Relaxed structures: Pm-3m CsPbCl3(100) on Pm-3m SrTiO3(100)

1 cell of CsPbCl3(100) on 2 of SrTiO3(100), with [001] along [011]; the film is strained by −1.9% and −1.9% in the plane and +0.8% along its normal. The learned potential PET-MAD placed the film on the substrate, for up to three pairs of terminations. DFT then relaxed up to 6 Å on each side of the interface, with the rest of the substrate held and the rest of the film rigid, and the same atoms of each slab alone.

The interface (12 Cl, 4 Cs, 30 O, 4 Pb, 10 Sr and 10 Ti atoms), relaxed in r2SCAN+rVV10:
70
Lattice="3.902 3.902 0 -3.902 3.902 0 0 0 53.76" pbc="T T F"
O 1.948 1.948 7.131
O 1.948 5.85 7.131
Sr -3.898 3.904 7.339
Sr 0.004 3.904 7.339
Ti -1.95 1.952 9.031
Ti 1.952 1.952 9.031
O -0.001 1.949 9.077
O -1.952 3.9 9.076
O 1.95 3.9 9.076
O -0.001 5.851 9.077
O 1.95 1.949 11.042
O 1.95 5.851 11.042
Sr -3.9 3.903 11.085
Sr 0.002 3.903 11.085
Ti -1.951 1.951 12.977
O 0 1.951 12.977
Ti 1.951 1.951 12.977
O -1.951 3.902 12.977
O 1.951 3.902 12.977
O 0 5.853 12.977
Sr 0 0 14.928
O -1.951 1.951 14.928
O 1.951 1.951 14.928
Sr 0 3.902 14.928
Ti -1.951 1.951 16.88
O 0 1.951 16.88
Ti 1.951 1.951 16.88
O -1.951 3.902 16.88
O 1.951 3.902 16.88
O 0 5.853 16.88
Sr 0 0 18.831
O -1.951 1.951 18.831
O 1.951 1.951 18.831
Sr 0 3.902 18.831
O 0.014 2.022 20.769
Ti 1.919 1.979 20.767
O -2.018 3.891 20.783
O 2.05 3.892 20.76
O 0.014 5.759 20.782
Ti 1.919 5.874 20.768
O 1.982 5.817 22.726
O -1.945 5.855 22.727
Sr -0.028 0.027 22.752
Sr -0.033 3.93 22.802
O 0.033 1.886 24.647
Ti -2.016 2.016 24.611
Ti 1.889 2.014 24.614
O -1.943 3.87 24.609
O 0.032 5.86 24.614
O 2.001 3.869 24.651
Pb 3.874 3.928 26.66
Cl -1.954 1.961 27.21
Cl -1.902 5.802 27.207
Cl 3.887 3.914 29.553
Cs 0.02 3.891 29.732
Cl -1.946 1.951 32.376
Pb -3.897 3.902 32.376
Cl -1.946 5.853 32.376
Cl -3.897 3.902 35.213
Cs 0.005 3.902 35.213
Cl -1.946 1.951 38.049
Pb -3.897 3.902 38.049
Cl -1.946 5.853 38.049
Cl -3.897 3.902 40.885
Cs 0.005 3.902 40.885
Cl 1.948 1.963 43.67
Cl 1.942 5.847 43.666
Pb 0 0.007 43.821
Cs 0.003 3.906 46.095
Cl 3.885 3.902 46.615

The strained slab of Pm-3m CsPbCl3(100) alone (12 Cl, 4 Cs and 4 Pb atoms), relaxed in r2SCAN+rVV10:
20
Lattice="3.902 3.902 0 -3.902 3.902 0 0 0 33.6" pbc="T T F"
Pb -3.893 3.897 6.915
Cl -1.942 1.946 7.341
Cl -1.941 5.847 7.343
Cl -3.893 3.898 9.607
Cs 0.011 3.894 9.692
Pb 0.003 0.003 12.473
Cl -1.948 1.954 12.473
Cl 1.954 1.954 12.473
Cl 0.003 0.003 15.309
Cs 0.003 3.905 15.309
Pb 0.003 0.003 18.145
Cl -1.948 1.954 18.145
Cl 1.954 1.954 18.145
Cl 0.003 0.003 20.981
Cs 0.003 3.905 20.981
Cl 1.946 1.966 23.766
Cl 1.941 5.85 23.762
Pb -0.001 0.01 23.917
Cs 0.002 3.909 26.192
Cl 3.884 3.905 26.712

The interface (12 Cl, 4 Cs, 30 O, 4 Pb, 10 Sr and 10 Ti atoms), relaxed in r2SCAN+rVV10:
70
Lattice="3.902 3.902 0 -3.902 3.902 0 0 0 53.76" pbc="T T F"
O 0.046 1.98 6.864
O -1.913 3.937 6.858
O 1.989 3.937 6.858
O 0.046 5.881 6.864
Ti 1.89 1.905 6.952
Ti 1.89 5.806 6.952
Sr -0.035 3.886 8.692
Sr 3.867 3.886 8.692
O -1.932 1.957 8.792
O -1.932 5.859 8.792
O 0.022 1.952 10.743
O -1.923 3.902 10.743
O 1.979 3.902 10.743
O 0.022 5.854 10.743
Ti 1.908 1.948 10.76
Ti 1.908 5.85 10.76
Sr 0 0 12.682
O -1.951 1.951 12.682
O 1.951 1.951 12.682
Sr 0 3.902 12.682
Ti -1.951 1.951 14.633
O 0 1.951 14.633
Ti 1.951 1.951 14.633
O -1.951 3.902 14.633
O 1.951 3.902 14.633
O 0 5.853 14.633
Sr 0 0 16.584
O -1.951 1.951 16.584
O 1.951 1.951 16.584
Sr 0 3.902 16.584
Ti -1.951 1.951 18.535
O 0 1.951 18.535
Ti 1.951 1.951 18.535
O -1.951 3.902 18.535
O 1.951 3.902 18.535
O 0 5.853 18.535
Sr 0 0.003 20.447
Sr 0 3.905 20.447
O 1.951 1.951 20.465
O 1.951 5.849 20.491
O -0.014 1.946 22.438
Ti -1.95 1.957 22.43
O -1.946 3.886 22.434
O 1.947 3.914 22.444
O 0.014 5.856 22.44
Ti 1.951 1.958 22.506
Sr 0.003 0.006 24.219
Sr -0.002 3.908 24.219
O -1.952 5.841 24.339
O -1.95 1.955 24.482
Pb -1.946 1.958 26.906
Cl 0.012 3.904 27.196
Cl 3.89 3.892 27.196
Cl -1.943 1.961 29.82
Cs -1.94 5.857 29.941
Pb -1.941 1.958 32.636
Cl -3.892 3.909 32.636
Cl 0.01 3.909 32.636
Cl -1.941 1.958 35.472
Cs -1.941 5.86 35.472
Pb -1.941 1.958 38.308
Cl -3.892 3.909 38.308
Cl 0.01 3.909 38.308
Cl -1.941 1.958 41.145
Cs -1.941 5.86 41.145
Cl 0.002 3.921 43.929
Cl 3.898 3.903 43.925
Pb -1.946 1.965 44.08
Cs 1.96 1.962 46.355
Cl 1.94 5.86 46.875

The interface (12 Cl, 4 Cs, 30 O, 4 Pb, 10 Sr and 10 Ti atoms), relaxed in r2SCAN+rVV10:
70
Lattice="3.902 3.902 0 -3.902 3.902 0 0 0 53.76" pbc="T T F"
O 1.948 1.948 6.953
O 1.948 5.85 6.953
Sr -3.898 3.904 7.162
Sr 0.004 3.904 7.162
O -0.001 1.949 8.899
Ti -1.95 1.952 8.854
Ti 1.952 1.952 8.854
O -1.952 3.9 8.899
O 1.95 3.9 8.899
O -0.001 5.851 8.899
O 1.95 1.949 10.865
Sr -3.9 3.903 10.907
Sr 0.002 3.903 10.907
O 1.95 5.851 10.865
Ti -1.951 1.951 12.8
O 0 1.951 12.8
Ti 1.951 1.951 12.8
O -1.951 3.902 12.8
O 1.951 3.902 12.8
O 0 5.853 12.8
Sr 0 0 14.751
O -1.951 1.951 14.751
O 1.951 1.951 14.751
Sr 0 3.902 14.751
Ti -1.951 1.951 16.702
O 0 1.951 16.702
Ti 1.951 1.951 16.702
O -1.951 3.902 16.702
O 1.951 3.902 16.702
O 0 5.853 16.702
Sr 0 0 18.653
O -1.951 1.951 18.653
O 1.951 1.951 18.653
Sr 0 3.902 18.653
O 0.016 2.005 20.549
Ti 1.906 1.906 20.614
O -1.967 3.917 20.552
O 2.004 3.921 20.64
O 0.02 5.839 20.644
Ti 1.925 5.822 20.56
O -1.836 2.059 22.522
O 1.884 1.887 22.579
Sr -0.019 3.879 22.645
Sr -0.029 7.77 22.621
Ti 1.891 5.79 24.321
O 0.062 5.883 24.348
O 1.981 3.961 24.353
Ti -2.024 5.779 24.496
O 0.037 1.992 24.609
O -1.902 3.935 24.604
Cl -1.515 6.277 27.039
Cs -0.93 2.961 27.516
Pb -1.075 6.721 29.86
Cl 0.949 4.843 29.986
Cl -3.002 4.793 30.216
Cs -1.07 2.823 32.685
Cl -1.07 6.725 32.685
Cl -3.021 4.774 35.521
Cl 0.881 4.774 35.521
Pb -1.07 6.725 35.521
Cs -1.07 2.823 38.357
Cl -1.07 6.725 38.357
Cl -3.021 4.774 41.193
Cl 0.881 4.774 41.193
Pb -1.07 6.725 41.193
Cs -1.068 2.814 43.979
Cl -1.071 6.718 44.073
Cl -3.027 4.767 46.335
Cl 0.877 4.767 46.338
Pb -1.076 6.72 46.786

The strained slab of Pm-3m CsPbCl3(100) alone (12 Cl, 4 Cs and 4 Pb atoms), relaxed in r2SCAN+rVV10:
20
Lattice="3.902 3.902 0 -3.902 3.902 0 0 0 33.6" pbc="T T F"
Cl 2.821 2.827 6.91
Cs -1.063 2.828 7.441
Pb -1.069 6.73 9.706
Cl -3.019 4.778 9.837
Cl 0.882 4.778 9.836
Cs -1.068 2.824 12.614
Cl -1.068 6.726 12.614
Cl -3.019 4.775 15.45
Cl 0.883 4.775 15.45
Pb -1.068 6.726 15.45
Cs -1.068 2.824 18.286
Cl -1.068 6.726 18.286
Cl -3.019 4.775 21.122
Cl 0.883 4.775 21.122
Pb -1.068 6.726 21.122
Cs -1.066 2.815 23.908
Cl -1.069 6.719 24.002
Cl -3.025 4.768 26.264
Cl 0.879 4.767 26.267
Pb -1.074 6.72 26.715
